Relaxed point defects in InGa2As3 (Cc)

Each is one defect in a periodic cell, named by the atoms that it adds and removes. Nearby atoms may have rearranged, and its site needn't be the most stable one. Unless it was free, the lattice is the bulk crystal's, which may come from another functional.

Zn in place of one Ga atom (As48Ga31In16Zn, charge -1), relaxed in r2SCAN+rVV10:
96
Lattice="4.6744 0 -13.3538 -14.1707 0 -0.0092 -7.0854 12.2926 -0.0046" pbc="T T T"
In -13.045 7.204 -13.358
Ga -9.51 9.18 -13.353
In -9.468 1.053 -13.342
In -2.429 1.092 -13.334
Ga 1.136 3.018 -13.347
Ga -9.476 5.146 -13.341
Ga -2.41 5.102 -13.332
In -5.989 7.188 -13.339
Ga -2.428 9.159 -13.346
Ga -13.071 11.286 -13.341
Ga -5.957 11.274 -13.35
As -7.169 4.991 -12.639
As -0.077 5.005 -12.62
As -10.728 11.162 -12.633
As -3.635 11.151 -12.626
As -7.014 1.019 -12.475
As 0.053 1.004 -12.469
As -10.726 3.2 -12.492
As -3.673 3.209 -12.483
As -3.5 7.142 -12.475
As -10.584 7.163 -12.475
As -14.288 9.331 -12.49
As -7.2 9.353 -12.485
In -7.137 5.096 -10.058
Ga -7.135 0.997 -10.045
Ga -0.038 1.023 -10.011
Ga -10.663 3.126 -10.024
Ga -3.575 3.129 -10.043
In -0.043 5.083 -10.017
Ga -10.667 7.173 -10.018
Ga -3.592 7.157 -10.017
Ga -14.221 9.264 -10.024
Ga -7.134 9.275 -10.018
In -10.679 11.247 -10.03
In -3.586 11.233 -10.024
As 2.287 1.142 -9.278
As -4.809 1.151 -9.288
As -8.344 7.292 -9.278
As -1.265 7.281 -9.277
As -8.353 2.944 -9.157
As -1.281 2.948 -9.136
As -11.744 5.143 -9.139
As -4.669 5.133 -9.137
As -11.91 9.101 -9.148
As -4.824 9.095 -9.143
As -15.291 11.276 -9.133
As -8.207 11.291 -9.133
In -11.837 1.059 -6.684
In -4.758 1.058 -6.69
Ga -8.301 3.018 -6.693
Ga -1.212 3.02 -6.676
Ga -11.834 5.123 -6.682
Ga -4.757 5.123 -6.683
In -15.385 7.196 -6.684
In -8.3 7.204 -6.681
Ga -11.843 9.168 -6.68
Ga -4.758 9.167 -6.675
Ga -15.38 11.264 -6.683
Ga -8.297 11.274 -6.675
As -9.508 5.005 -5.948
As -2.434 4.998 -5.935
As -13.056 11.15 -5.941
As -5.971 11.151 -5.938
As -9.364 0.996 -5.804
As -2.29 1.005 -5.787
As -13.082 3.196 -5.814
As -5.994 3.194 -5.804
As -12.913 7.149 -5.797
As -5.829 7.148 -5.791
As -16.619 9.337 -5.807
As -9.535 9.344 -5.803
Ga -9.483 1.044 -3.347
Ga -2.371 1.02 -3.327
Ga -12.982 3.123 -3.35
Ga -5.933 3.124 -3.333
In -9.485 5.055 -3.338
In -2.372 5.087 -3.33
Ga -13 7.163 -3.335
Ga -5.927 7.158 -3.331
Ga -16.558 9.276 -3.337
Ga -9.471 9.266 -3.334
In -13.017 11.245 -3.334
In -5.92 11.242 -3.33
As -7.153 1.145 -2.595
As -0.05 1.149 -2.591
As -10.675 7.28 -2.599
As -3.599 7.286 -2.601
As -10.71 2.94 -2.454
As -3.619 2.948 -2.464
As -14.075 5.137 -2.455
As -14.245 9.094 -2.47
As -7.159 9.096 -2.464
As -17.622 11.293 -2.453
As -10.542 11.287 -2.455
As -7.006 5.139 -2.446
Zn -10.627 3.023 -0.008

Hg in place of one In atom (As24Ga16HgIn7, charge -1), relaxed in r2SCAN+rVV10:
48
Lattice="-5.8799 6.1463 6.6746 -5.8799 -6.1463 6.6746 8.2909 6.1463 6.6838" pbc="T T T"
In -1.183 -1.079 3.318
As -2.383 1.135 4.066
As 1.123 2.94 4.193
Hg -5.893 -5.074 6.73
In -2.359 1.055 6.672
Ga 1.203 3.017 6.657
Ga -2.329 5.147 6.695
Ga 4.773 5.106 6.678
As -3.562 -1.153 7.407
As -0.004 4.997 7.417
As 7.07 5.005 7.415
As 0.113 1.004 7.541
As -3.585 3.203 7.539
As 3.499 3.192 7.534
Ga -7.069 -3.01 9.989
In -3.504 -1.067 10.015
Ga -7.047 1.021 10.017
Ga 0.069 1.023 10
Ga -3.504 3.12 10.006
Ga 3.561 3.084 10.002
In 0.046 5.08 10.027
Ga -3.479 7.167 9.999
Ga 3.588 7.166 10.015
As -4.723 1.136 10.754
As 2.349 1.143 10.785
As -1.166 7.284 10.765
As -8.136 -1.002 10.908
As -1.034 -1.003 10.888
As -8.303 2.941 10.891
As -1.203 2.94 10.884
As -4.587 5.143 10.882
As 2.516 5.128 10.899
As 2.351 9.099 10.891
Ga -4.67 5.13 13.336
In -4.668 1.054 13.364
Ga -8.22 2.997 13.363
Ga -1.126 3.035 13.359
Ga 2.4 5.101 13.362
In -1.121 7.2 13.373
Ga 2.386 9.182 13.368
As -2.361 5.009 14.088
As -9.298 1.001 14.24
As -2.197 0.998 14.23
As -5.908 3.2 14.217
As 1.155 3.204 14.228
As 1.345 7.143 14.243
Ga -5.83 3.12 16.687
In -2.317 5.12 16.701

Cd in place of one In atom (As24CdGa16In7, charge -1), relaxed in r2SCAN+rVV10:
48
Lattice="-5.8799 6.1463 6.6746 -5.8799 -6.1463 6.6746 8.2909 6.1463 6.6838" pbc="T T T"
In -1.183 -1.076 3.315
As -2.386 1.136 4.068
As 1.122 2.94 4.193
Cd -5.877 -5.08 6.7
In -2.362 1.055 6.674
Ga 1.204 3.016 6.657
Ga -2.326 5.146 6.697
Ga 4.775 5.109 6.68
As -3.565 -1.154 7.408
As -0.003 4.995 7.42
As 7.073 5.02 7.411
As 0.111 1.004 7.54
As -3.587 3.204 7.54
As 3.501 3.195 7.533
Ga -7.071 -3.01 9.985
In -3.504 -1.068 10.016
Ga -7.047 1.021 10.018
Ga 0.068 1.024 9.999
Ga -3.503 3.12 10.008
Ga 3.563 3.087 10
In 0.044 5.081 10.03
Ga -3.478 7.167 9.997
Ga 3.585 7.167 10.017
As -4.723 1.136 10.755
As 2.35 1.146 10.777
As -1.168 7.285 10.768
As -8.135 -1.003 10.909
As -1.035 -1.002 10.89
As -8.301 2.944 10.89
As -1.203 2.939 10.888
As -4.587 5.144 10.881
As 2.514 5.128 10.901
As 2.347 9.1 10.894
Ga -4.669 5.13 13.336
In -4.67 1.053 13.365
Ga -8.219 2.997 13.365
Ga -1.121 3.034 13.364
Ga 2.394 5.098 13.366
In -1.121 7.199 13.375
Ga 2.381 9.185 13.373
As -2.36 5.006 14.09
As -9.298 1 14.238
As -2.201 0.999 14.232
As -5.907 3.201 14.218
As 1.163 3.185 14.224
As 1.346 7.143 14.244
Ga -5.832 3.121 16.689
In -2.317 5.119 16.702

Be in place of one Ga atom (As24BeGa15In8, charge -1), relaxed in r2SCAN+rVV10:
48
Lattice="-5.8799 6.1463 6.6746 -5.8799 -6.1463 6.6746 8.2909 6.1463 6.6838" pbc="T T T"
In -1.186 -1.06 3.336
As -2.387 1.153 4.065
As 1.123 2.956 4.199
Ga -2.378 -3.084 6.678
Be -5.854 -1.033 6.653
In -2.378 1.009 6.683
Ga 1.198 3.021 6.669
Ga -2.333 5.12 6.688
Ga 4.732 5.122 6.683
As -3.71 -1.148 7.347
As -0.007 5.006 7.441
As 7.062 4.999 7.409
As -3.588 3.185 7.544
As 0.104 1.005 7.56
As 3.503 3.183 7.566
Ga -7.054 -3.014 9.949
In -3.516 -1.061 9.947
Ga -7.044 1.011 9.953
Ga 0.043 1.027 10.024
Ga -3.504 3.113 10.015
Ga 3.555 3.161 10.047
Ga 3.567 7.121 10.045
Ga -3.497 7.173 10.015
In 0.092 5.088 10.062
As -4.731 1.131 10.748
As 2.358 1.145 10.772
As -1.182 7.277 10.776
As -8.12 -1.006 10.901
As -1.06 -1.006 10.889
As -8.291 2.933 10.871
As -1.203 2.957 10.905
As -4.589 5.139 10.894
As 2.336 9.083 10.898
As 2.512 5.138 11.056
In -4.676 1.063 13.357
In 2.365 1.106 13.394
Ga -1.084 3.044 13.385
Ga -4.677 5.124 13.357
In -1.079 7.196 13.397
Ga 2.373 9.116 13.381
As -2.36 5.009 14.105
As -9.308 1.008 14.229
As -5.94 3.198 14.224
As 1.238 3.351 14.173
As 1.41 6.995 14.187
As -2.204 1.018 14.251
Ga -5.847 3.114 16.698
In -2.307 5.086 16.719

Sr in place of one In atom (As24Ga16In7Sr, charge -1), loosely relaxed in r2SCAN+rVV10:
48
Lattice="-5.8799 6.1463 6.6746 -5.8799 -6.1463 6.6746 8.2909 6.1463 6.6838" pbc="T T T"
In -1.257 -1.082 3.253
As -2.447 1.124 4.06
As 1.05 2.93 4.16
In -2.422 1.034 6.65
Ga 1.24 2.961 6.624
Ga -2.286 5.025 6.653
Ga 4.749 5.137 6.655
Sr -5.146 -4.959 6.813
As 7.063 5.113 7.342
As -3.623 -1.189 7.396
As 0.045 4.9 7.388
As 0.054 1.003 7.505
As -3.64 3.185 7.537
As 3.519 3.196 7.512
As -2.415 7.123 7.885
Ga -7.166 -3.008 9.956
In -3.555 -1.082 10.007
Ga -0.034 1.028 9.952
Ga -3.557 3.122 10.005
Ga 3.467 3.083 9.955
In -0.015 5.101 10.008
Ga 3.53 7.161 10.015
Ga -7.064 1.008 10.06
Ga -3.485 7.16 10.082
As 2.23 1.164 10.727
As -4.745 1.127 10.78
As -8.223 -1.004 10.884
As -1.092 -1.005 10.866
As -8.37 2.934 10.857
As -1.267 2.952 10.866
As -4.659 5.141 10.862
As 2.451 5.128 10.899
As -1.171 7.29 10.898
As 2.295 9.092 10.893
Ga -1.202 3.028 13.34
Ga -8.122 3.086 13.319
Ga -4.65 5.179 13.319
In -4.713 1.027 13.385
Ga 2.308 5.072 13.368
Ga 2.313 9.208 13.376
In -1.039 7.21 13.477
As -2.36 5.039 14.073
As -2.252 0.995 14.231
As 1.065 3.147 14.205
As -5.834 3.26 14.203
As 1.402 7.144 14.305
Ga -5.88 3.109 16.688
In -2.426 5.134 16.671

Sr in place of one In atom (As24Ga16In7Sr, charge +1), loosely relaxed in r2SCAN+rVV10:
48
Lattice="-5.8799 6.1463 6.6746 -5.8799 -6.1463 6.6746 8.2909 6.1463 6.6838" pbc="T T T"
In -1.326 -1.08 3.284
As -2.493 1.126 4.084
As 0.972 3.004 4.255
Sr -4.965 -4.856 6.524
In -2.427 1.046 6.662
Ga 1.266 2.968 6.693
Ga 4.84 5.174 6.701
Ga -2.188 5.016 6.801
As -3.592 -1.177 7.447
As 7.171 5.227 7.377
As 0.054 1.008 7.502
As 3.601 3.18 7.481
As 0.126 4.933 7.462
As -3.609 3.197 7.581
As -2.539 7.156 8.115
Ga -0.154 1.009 9.928
Ga -7.225 -3.001 10.018
In -3.568 -1.085 10.048
Ga -7.127 1.005 10.04
Ga 3.463 3.042 9.967
Ga -3.575 3.113 10.031
Ga 3.491 7.152 10.033
In 0.03 4.994 10.065
Ga -3.812 7.15 10.196
As -1.281 7.255 10.524
As 2.126 1.139 10.612
As -4.799 1.119 10.745
As -1.117 -1.013 10.91
As -1.305 2.925 10.918
As -4.743 5.062 10.935
As 2.475 5.099 10.936
As 2.297 9.093 10.927
As -8.254 -0.96 10.984
As -8.39 2.893 10.953
In -4.67 1.029 13.35
Ga -1.132 2.983 13.391
Ga -8.009 3.149 13.446
Ga 2.329 5.046 13.415
Ga -4.622 5.191 13.37
In -1.056 7.182 13.362
Ga 2.345 9.28 13.41
As -2.299 5.029 14.055
As 1.387 7.167 14.241
As -2.239 0.984 14.257
As 1.146 3.082 14.256
As -5.738 3.247 14.258
Ga -5.853 3.162 16.713
In -2.434 5.135 16.686

Fe in place of one Ga atom (As24FeGa15In8, charge -1, atomic moments summing to 3.6 μB), loosely relaxed in r2SCAN+rVV10:
48
Lattice="-5.8799 6.1463 6.6746 -5.8799 -6.1463 6.6746 8.2909 6.1463 6.6838" pbc="T T T"
In -1.185 -1.058 3.346
As -2.399 1.137 4.096
As 1.123 2.953 4.197
In -2.353 1.015 6.714
Ga 1.199 3.027 6.661
Ga -2.356 5.115 6.684
Ga 4.752 5.122 6.678
As -3.616 -1.162 7.384
As -0.029 4.997 7.42
As 7.07 5.015 7.421
As -3.594 3.181 7.548
As 3.502 3.194 7.536
As 0.13 1.009 7.56
Ga -7.07 -3.042 9.99
In -3.507 -1.058 9.983
Ga -7.06 1.035 9.996
Ga 0.052 1.03 10.021
Ga -3.505 3.116 10.014
Ga 3.569 3.142 10.006
In 0.071 5.085 10.032
Ga 3.579 7.143 10.009
Ga -3.496 7.172 10.011
As -4.733 1.134 10.747
As 2.364 1.15 10.772
As -1.179 7.276 10.764
As -8.122 -1.008 10.904
As -1.043 -1.006 10.888
As -8.299 2.95 10.894
As -1.203 2.956 10.898
As -4.585 5.142 10.893
As 2.522 5.142 10.929
As 2.341 9.083 10.901
Fe 2.415 5.123 13.328
In -4.682 1.043 13.351
In 2.373 1.108 13.393
Ga -8.211 3.048 13.374
Ga -1.126 3.019 13.38
Ga -4.666 5.128 13.352
In -1.112 7.202 13.383
Ga 2.37 9.139 13.384
As -2.36 5.006 14.104
As -9.305 1.01 14.229
As -2.218 0.999 14.228
As -5.9 3.191 14.225
As 1.164 3.28 14.223
As 1.346 7.08 14.241
Ga -5.835 3.112 16.695
In -2.306 5.087 16.718

Fe in place of one Ga atom (As24FeGa15In8, charge +1, atomic moments summing to 3.6 μB), loosely relaxed in r2SCAN+rVV10:
48
Lattice="-5.8799 6.1463 6.6746 -5.8799 -6.1463 6.6746 8.2909 6.1463 6.6838" pbc="T T T"
In -1.182 -1.061 3.341
As -2.382 1.145 4.06
As 1.141 2.949 4.199
In -2.356 1.065 6.679
Ga 1.19 3.019 6.679
Ga -2.341 5.117 6.71
Ga 4.715 5.124 6.684
As -3.603 -1.155 7.342
As 0.001 5.006 7.429
As 7.042 5.01 7.416
As 3.502 3.182 7.548
As 0.116 1.003 7.565
As -3.595 3.194 7.552
Ga -7.041 -3.026 10.013
In -3.53 -1.056 9.992
Ga -7.046 1.008 10.017
Ga 0.036 1.022 10.03
Ga -3.507 3.128 10.019
Ga 3.579 3.098 10.02
Ga -3.497 7.162 10.024
Ga 3.579 7.185 10.025
In 0.055 5.084 10.055
As -4.72 1.14 10.738
As 2.356 1.132 10.772
As -1.169 7.28 10.761
As -8.104 -1.015 10.914
As -1.059 -1.008 10.882
As -8.282 2.935 10.866
As -1.199 2.952 10.895
As -4.585 5.142 10.897
As 2.552 5.137 10.927
As 2.331 9.101 10.9
Ga -8.225 3.003 13.34
Fe 2.42 5.122 13.322
In -4.697 1.066 13.356
In 2.373 1.074 13.39
Ga -1.144 3.032 13.368
Ga -4.686 5.131 13.353
In -1.129 7.19 13.375
Ga 2.371 9.164 13.374
As -2.359 5.007 14.114
As -9.307 1.001 14.237
As -2.222 1.012 14.235
As -5.924 3.206 14.224
As 1.187 3.282 14.214
As 1.372 7.07 14.224
Ga -5.848 3.119 16.696
In -2.294 5.086 16.73

Fe in place of one Ga atom (As24FeGa15In8, charge -3, atomic moments summing to 2.1 μB), loosely relaxed in r2SCAN+rVV10:
48
Lattice="-5.8799 6.1463 6.6746 -5.8799 -6.1463 6.6746 8.2909 6.1463 6.6838" pbc="T T T"
In -1.199 -1.058 3.347
As -2.417 1.132 4.12
As 1.114 2.96 4.183
Ga 1.192 3.031 6.636
In -5.928 -5.019 6.733
Ga -2.349 -3.023 6.727
Ga -2.371 5.123 6.666
Ga 4.767 5.116 6.679
In -2.38 0.935 6.754
As -3.794 -1.175 7.349
As -0.047 4.997 7.406
As 7.083 5.006 7.418
As 0.14 1.009 7.55
As -3.58 3.17 7.536
As 3.486 3.205 7.517
In -3.467 -1.07 9.921
Ga -7.086 -3.063 9.955
Ga 0.076 1.036 10.019
Ga -7.064 1.06 9.977
Ga -3.498 3.109 10.004
Ga 3.545 3.209 10.006
In 0.142 5.085 10.026
Ga 3.552 7.066 10.019
Ga -3.494 7.177 10.003
As -4.725 1.12 10.739
As 2.384 1.17 10.778
As -1.171 7.269 10.752
As -8.126 -1.007 10.884
As -1.013 -1.005 10.893
As -8.317 2.953 10.914
As -1.196 2.963 10.881
As -4.582 5.139 10.891
As 2.364 9.06 10.905
As 2.514 5.13 11.106
In -4.683 1.04 13.342
Ga -1.096 2.992 13.373
Ga -4.629 5.132 13.361
Fe 2.308 5.142 13.401
In -1.076 7.233 13.383
Ga 2.375 9.123 13.397
As -2.323 5.009 14.088
As -9.297 1.03 14.217
As -2.222 0.985 14.223
As -5.88 3.201 14.229
As 1.186 3.305 14.198
As 1.38 7.071 14.229
Ga -5.807 3.107 16.701
In -2.318 5.088 16.709

Fe in place of one Ga atom (As24FeGa15In8, charge -2, atomic moments summing to 2.8 μB), loosely relaxed in r2SCAN+rVV10:
48
Lattice="-5.8799 6.1463 6.6746 -5.8799 -6.1463 6.6746 8.2909 6.1463 6.6838" pbc="T T T"
In -1.206 -1.123 3.361
As -2.375 1.127 4.094
As 1.133 2.943 4.191
In -5.826 -5.1 6.706
Ga -5.837 -1.01 6.688
In -2.39 1.012 6.722
Ga -5.885 3.031 6.686
Ga 1.174 3.023 6.654
Ga 4.746 5.119 6.66
Ga -2.369 5.16 6.707
As -3.528 -1.232 7.372
As -0.024 5.01 7.405
As 7.06 5.012 7.421
As 0.118 0.995 7.547
As 3.481 3.197 7.525
As -3.581 3.197 7.553
Ga -7.058 -3.028 10.01
In -3.527 -1.043 9.962
Ga 0.043 1.017 10.007
Ga -7.067 1.074 10.003
Ga -3.533 3.12 10.021
Ga 3.625 3.11 9.997
In 0.043 5.095 10.014
Ga -3.524 7.132 9.966
Ga 3.604 7.165 10.023
As -1.194 7.291 10.741
As -4.742 1.137 10.772
As 2.355 1.15 10.764
As -8.113 -0.995 10.904
As -1.052 -1.015 10.882
As -1.21 2.952 10.883
As -4.604 5.133 10.924
As 2.512 5.128 10.893
As 2.347 9.095 10.897
As -8.312 2.925 10.97
Fe -8.212 3.023 13.337
In -1.132 7.214 13.342
In -4.708 1.12 13.4
Ga -1.12 3.018 13.354
Ga -4.666 5.065 13.396
As -2.328 5.01 14.1
As -2.21 1 14.232
As -9.24 1.087 14.207
As -6.024 3.216 14.205
As 1.176 3.194 14.219
As 1.328 7.149 14.228
Ga -5.823 3.119 16.642
In -2.289 5.097 16.714

Fe in place of one Ga atom (As24FeGa15In8, atomic moments summing to 4.3 μB), relaxed in r2SCAN+rVV10:
48
Lattice="-5.8799 6.1463 6.6746 -5.8799 -6.1463 6.6746 8.2909 6.1463 6.6838" pbc="T T T"
In -1.185 -1.071 3.354
As -2.397 1.132 4.095
As 1.13 2.95 4.209
In -5.871 -5.079 6.69
Ga -5.875 -1.038 6.672
In -2.374 1.041 6.71
Ga 1.191 3.029 6.677
Ga -2.358 5.132 6.687
Ga 4.74 5.133 6.671
As -3.539 -1.228 7.388
As -0.026 5.009 7.414
As 7.061 5.016 7.424
As 3.506 3.195 7.534
As 0.116 1.007 7.557
As -3.597 3.198 7.555
Ga -7.058 -3.035 10.024
In -3.507 -1.064 10.008
Ga -7.046 1.018 10.004
Ga 0.043 1.024 10.013
Ga -3.516 3.123 10.017
Ga 3.579 3.115 10
In 0.034 5.082 10.019
Ga -3.502 7.172 10.009
Ga 3.583 7.167 10.027
As -4.726 1.135 10.744
As -1.181 7.282 10.748
As 2.357 1.141 10.763
As -8.127 -1.009 10.9
As -1.039 -1.007 10.886
As -8.304 2.928 10.89
As -1.21 2.947 10.884
As -4.588 5.144 10.893
As 2.503 5.131 10.895
As 2.335 9.095 10.893
Fe -8.178 3.021 13.306
Ga -1.142 3.02 13.348
In -4.691 1.067 13.361
Ga -4.661 5.131 13.358
In -1.136 7.198 13.354
Ga 2.392 9.176 13.366
As -2.345 5.003 14.101
As -2.221 1.008 14.241
As -9.264 1.068 14.22
As -5.94 3.218 14.212
As 1.157 3.193 14.238
As 1.335 7.14 14.23
Ga -5.836 3.115 16.685
In -2.301 5.09 16.708
